Relaxed structures: I4/m Ti5Se4(110) on Pm-3m ZrRu(110)

5 cells of Ti5Se4(110) on 8 of ZrRu(110), with [1-1-5] along [1-13]; the film is strained by +4.5% and −3.6% in the plane and −0.1% along its normal. The learned potential PET-MAD placed the film on the substrate, for up to three pairs of terminations. DFT then relaxed up to 6 Å on each side of the interface, with the rest of the substrate held and the rest of the film rigid, and the same atoms of each slab alone.

The interface (40 Ru, 40 Se, 50 Ti and 40 Zr atoms), relaxed in r2SCAN+rVV10:
170
Lattice="-9.7623 -4.602 0 6.5082 -9.204 0 0 0 35.84" pbc="T T F"
Zr -6.502 -9.203 6.523
Zr -3.248 -9.203 6.523
Zr 0.007 -9.204 6.523
Zr 3.261 -9.203 6.523
Zr -9.756 -4.601 6.523
Zr -6.502 -4.601 6.523
Zr -3.248 -4.601 6.523
Zr 0.007 -4.601 6.523
Ru -4.874 -11.508 6.772
Ru -1.62 -11.508 6.772
Ru -8.128 -6.906 6.772
Ru -4.874 -6.906 6.772
Ru -1.62 -6.906 6.772
Ru 1.634 -6.906 6.772
Ru -4.874 -2.304 6.772
Ru -1.62 -2.304 6.772
Zr -3.248 -11.504 8.839
Zr 0.006 -11.504 8.839
Zr -6.502 -6.902 8.839
Zr -3.248 -6.902 8.839
Zr 0.006 -6.902 8.839
Zr 3.26 -6.902 8.839
Zr -3.248 -2.3 8.839
Zr 0.006 -2.3 8.839
Ru -4.882 -9.206 8.859
Ru -1.628 -9.206 8.859
Ru 1.627 -9.206 8.859
Ru 4.881 -9.206 8.859
Ru -8.136 -4.604 8.859
Ru -4.882 -4.604 8.859
Ru -1.628 -4.604 8.859
Ru 1.626 -4.604 8.859
Ru -1.627 -11.505 11.178
Zr -3.254 -9.204 11.178
Zr 0 -9.204 11.178
Zr 3.254 -9.204 11.178
Ru -4.881 -6.903 11.178
Ru -1.627 -6.903 11.178
Ru 1.627 -6.903 11.178
Ru 4.881 -6.903 11.178
Zr -6.508 -4.602 11.178
Zr -3.254 -4.602 11.178
Zr 0 -4.602 11.178
Zr 3.254 -4.602 11.178
Ru -4.881 -2.301 11.178
Ru -1.627 -2.301 11.178
Ru 1.627 -2.301 11.178
Zr 0 0 11.178
Ru 4.885 -9.188 13.427
Ru -8.137 -4.601 13.405
Ru -4.884 -4.638 13.439
Zr -3.266 -2.302 13.434
Zr 0.008 -2.343 13.432
Zr -0.002 -11.459 13.456
Zr -3.245 -11.442 13.481
Ru -4.853 -9.186 13.533
Ru 1.644 -9.184 13.488
Zr -6.481 -6.945 13.473
Zr 0.015 -6.92 13.529
Zr 3.264 -6.881 13.485
Ru -1.62 -4.63 13.474
Ru 1.65 -4.617 13.482
Ru -1.605 -9.176 13.556
Zr -3.22 -6.94 13.552
Ru -1.624 -2.334 15.545
Ru -1.677 -11.544 15.644
Ru 1.564 -11.529 15.565
Ru 1.694 -2.407 15.602
Zr -0.029 -0.092 15.629
Ru -4.846 -11.493 15.672
Ru -4.803 -6.828 15.71
Ru 1.708 -6.849 15.703
Zr -6.594 -4.562 15.677
Zr 3.292 -9.31 15.781
Ru -1.496 -6.761 15.795
Zr -3.309 -4.477 15.769
Zr -0.002 -4.501 15.867
Zr 0.063 -9.32 15.98
Zr -6.502 -9.195 15.956
Zr -3.212 -9.281 16.084
Se -7.671 -5.877 17.949
Ti -2.373 -12.538 17.995
Ti 4.215 -7.213 17.981
Ti 0.916 -6.452 18.037
Se 5.355 -9.7 18.085
Se 2.095 -8.777 18.146
Se -1.228 -7.99 18.078
Se -4.471 -7.095 18.152
Ti -2.274 -5.573 18.19
Ti -5.351 -4.657 18.217
Se -0.157 -11.539 18.836
Se -0.166 -4.177 18.807
Se -3.369 -3.233 18.821
Se -3.501 -10.516 18.939
Se 3.015 -5.06 18.852
Ti 0.314 -1.748 19.846
Ti 3.565 -10.067 19.883
Ti 0.288 -9.176 19.867
Ti -3.004 -8.222 19.893
Ti -6.288 -7.265 19.872
Ti 5.72 -8.203 20.303
Ti 2.484 -7.312 20.305
Ti -0.775 -6.425 20.286
Ti -4.003 -5.484 20.335
Ti -7.292 -4.549 20.299
Ti -1.814 -11.059 20.787
Ti -5.139 -10.117 20.821
Ti 1.417 -4.583 20.79
Ti -1.783 -3.682 20.779
Ti -5.055 -2.76 20.761
Se 1.914 -9.576 21.789
Se -1.345 -8.662 21.785
Se -4.632 -7.718 21.796
Se -7.867 -6.777 21.806
Se -1.324 -1.277 21.779
Ti 3.996 -8.23 22.487
Ti 0.724 -7.317 22.486
Ti -2.523 -6.386 22.492
Ti -5.76 -5.452 22.5
Ti -9.011 -4.528 22.488
Se -0.374 -12.303 22.55
Se -3.649 -11.379 22.562
Se 2.838 -5.873 22.573
Se -0.393 -4.958 22.554
Se -3.627 -4.011 22.559
Ti -3.908 -12.405 24.921
Se 3.735 -9.247 24.882
Se 0.481 -8.327 24.882
Se -2.773 -7.406 24.882
Ti 2.6 -6.883 24.921
Se -6.027 -6.486 24.882
Ti -0.654 -5.963 24.921
Ti -3.908 -5.042 24.921
Ti -7.162 -4.122 24.921
Se 0.481 -0.963 24.882
Se -1.818 -11.046 25.662
Se -5.072 -10.125 25.662
Se 1.436 -4.603 25.662
Se -1.818 -3.683 25.662
Se -5.072 -2.762 25.662
Ti 1.912 -9.589 26.657
Ti -1.342 -8.668 26.657
Ti -4.596 -7.748 26.657
Ti -7.85 -6.827 26.657
Ti -1.342 -1.305 26.657
Ti -2.393 -13.301 27.081
Ti 4.115 -7.779 27.081
Ti 0.861 -6.858 27.081
Ti -2.393 -5.938 27.081
Ti -5.647 -5.017 27.081
Ti -0.191 -11.481 27.608
Ti -3.445 -10.56 27.608
Ti 3.064 -5.038 27.608
Ti -0.191 -4.118 27.608
Ti -3.445 -3.197 27.608
Se 3.532 -10.036 28.614
Se 0.278 -9.115 28.614
Se -2.976 -8.195 28.614
Se -6.23 -7.274 28.614
Se 0.278 -1.752 28.614
Ti 5.632 -8.669 29.048
Ti 2.378 -7.748 29.048
Ti -0.876 -6.828 29.048
Ti -4.13 -5.908 29.048
Ti -7.384 -4.987 29.048
Se -2.021 -11.884 29.361
Se 4.487 -6.362 29.361
Se 1.233 -5.441 29.361
Se -2.021 -4.521 29.361
Se -5.275 -3.6 29.361

The strained slab of I4/m Ti5Se4(110) alone (40 Se and 50 Ti atoms), relaxed in r2SCAN+rVV10:
90
Lattice="-9.7623 -4.602 0 6.5082 -9.204 0 0 0 25.6" pbc="T T F"
Se 5.406 -9.668 7.142
Se 2.151 -8.747 7.142
Se -1.103 -7.827 7.142
Se -4.357 -6.907 7.142
Se -7.611 -5.986 7.142
Ti -2.249 -12.886 7.45
Ti 4.259 -7.364 7.45
Ti 1.004 -6.443 7.45
Ti -2.249 -5.523 7.45
Ti -5.504 -4.602 7.45
Se -0.152 -11.527 7.901
Se -3.406 -10.606 7.901
Se 3.102 -5.084 7.901
Se -0.152 -4.163 7.901
Se -3.406 -3.243 7.901
Ti 3.565 -10.087 8.899
Ti 0.311 -9.166 8.899
Ti -2.943 -8.246 8.899
Ti -6.197 -7.326 8.899
Ti 0.311 -1.803 8.899
Ti 5.776 -8.242 9.409
Ti 2.522 -7.322 9.409
Ti -0.732 -6.401 9.409
Ti -3.986 -5.481 9.409
Ti -7.24 -4.561 9.409
Ti -1.778 -11.005 9.852
Ti -5.032 -10.085 9.852
Ti 1.476 -4.562 9.852
Ti -1.778 -3.642 9.852
Ti -5.032 -2.722 9.852
Se 1.945 -9.564 10.842
Se -1.309 -8.644 10.842
Se -4.563 -7.723 10.842
Se -7.817 -6.803 10.842
Se -1.309 -1.28 10.842
Ti 4.032 -8.221 11.527
Ti 0.777 -7.301 11.527
Ti -2.477 -6.38 11.527
Ti -5.731 -5.46 11.527
Ti -8.985 -4.539 11.527
Se -0.351 -12.293 11.624
Se -3.605 -11.373 11.624
Se 2.903 -5.85 11.624
Se -0.351 -4.93 11.624
Se -3.605 -4.01 11.624
Ti -3.867 -12.386 13.992
Se 3.776 -9.228 13.953
Se 0.522 -8.307 13.953
Se -2.732 -7.387 13.953
Ti 2.641 -6.864 13.992
Se -5.986 -6.466 13.953
Ti -0.613 -5.943 13.992
Ti -3.867 -5.023 13.992
Ti -7.122 -4.102 13.992
Se 0.522 -0.944 13.953
Se -1.777 -11.026 14.733
Se -5.032 -10.106 14.733
Se 1.477 -4.584 14.733
Se -1.777 -3.663 14.733
Se -5.032 -2.743 14.733
Ti 1.953 -9.569 15.727
Ti -1.301 -8.649 15.727
Ti -4.556 -7.728 15.727
Ti -7.81 -6.808 15.727
Ti -1.302 -1.286 15.727
Ti -2.352 -13.282 16.152
Ti 4.156 -7.759 16.152
Ti 0.902 -6.839 16.152
Ti -2.352 -5.918 16.152
Ti -5.606 -4.998 16.152
Ti -0.15 -11.461 16.678
Ti -3.404 -10.541 16.678
Ti 3.104 -5.019 16.678
Ti -0.15 -4.098 16.678
Ti -3.404 -3.178 16.678
Se 3.573 -10.016 17.684
Se 0.319 -9.096 17.684
Se -2.936 -8.175 17.684
Se -6.189 -7.255 17.684
Se 0.319 -1.733 17.684
Ti 5.672 -8.649 18.119
Ti 2.418 -7.729 18.119
Ti -0.836 -6.809 18.119
Ti -4.09 -5.888 18.119
Ti -7.344 -4.968 18.119
Se -1.98 -11.864 18.432
Se -5.235 -10.944 18.432
Se 1.274 -5.422 18.432
Se -1.98 -4.501 18.432
Se -5.235 -3.581 18.432
